Relaxed point defects in NaLaPdO3 (P-1)

Each is one defect in a periodic cell, named by the atoms that it adds and removes. Nearby atoms may have rearranged, and its site needn't be the most stable one. Unless it was free, the lattice is the bulk crystal's, which may come from another functional.

One O vacancy (La12Na12O35Pd12), relaxed in r2SCAN:
71
Lattice="-4.7197 5.0324 7.593 6.1224 -6.0975 7.3704 2.3189 10.8898 14.4919" pbc="T T T"
O 0.733 0.386 4.858
O -1.306 3.163 4.891
Pd 2.028 -0.743 6.077
Na 0.038 1.719 6.624
O 2.126 0.863 7.288
O 3.181 -1.666 7.435
O -0.246 4.021 7.427
Na 1.827 3.189 8.121
Na -2.062 2.945 8.367
Pd 3.284 -0.054 8.648
Pd -0.16 5.62 8.65
Pd -4.103 5.353 8.882
O 4.601 -1.167 9.847
O 3.179 1.723 9.815
O 1.118 4.506 9.91
O -0.721 1.457 10.051
O -2.789 4.255 10.124
La 1.693 6.646 10.875
La 3.266 3.816 11.03
La 1.255 0.681 11.111
La -2.212 6.376 11.067
La 2.823 -2.164 11.193
La -0.617 3.529 11.342
O 1.803 8.758 12.029
O 3.426 -0.071 12.19
O -0.127 5.684 12.176
O -2.102 8.485 12.246
O 1.408 2.747 12.393
Pd 4.737 -1.168 13.417
Pd 1.298 4.643 13.521
Na 3.19 7.338 13.746
Na 2.737 1.097 13.979
Na -0.79 7.039 13.968
O 4.835 0.449 14.632
O 1.335 6.252 14.628
O 2.859 9.613 14.559
O -1.08 9.332 14.796
O 0.863 0.177 14.885
Na 4.619 2.707 15.477
Na 1.022 8.531 15.466
Na 0.532 2.563 15.62
Pd 2.439 5.254 15.897
Pd -0.997 10.933 16.018
O 5.857 1.326 17.147
O 3.781 4.077 17.14
O 2.376 7.082 17.239
O 0.313 9.838 17.25
O 1.912 1.051 17.357
La 4.348 6.245 18.143
La 0.903 11.958 18.217
La 5.934 3.434 18.34
La 0.463 5.991 18.437
La 2.473 9.141 18.393
La 2.034 3.149 18.523
O 6.517 5.537 19.334
O 4.455 8.338 19.422
O 2.62 5.252 19.533
O -0.869 10.981 19.589
O 0.531 8.074 19.677
Pd 7.821 4.43 20.56
Pd 3.907 4.151 20.782
Pd 0.42 9.867 20.825
Na 5.789 6.829 21.112
Na 1.936 6.575 21.315
O 3.977 5.748 22.016
O 0.537 11.484 22.025
O 1.605 8.957 22.168
Na 3.682 8.099 22.81
Pd 1.704 10.567 23.381
O 5.029 6.62 24.533
O 3.009 9.457 24.59
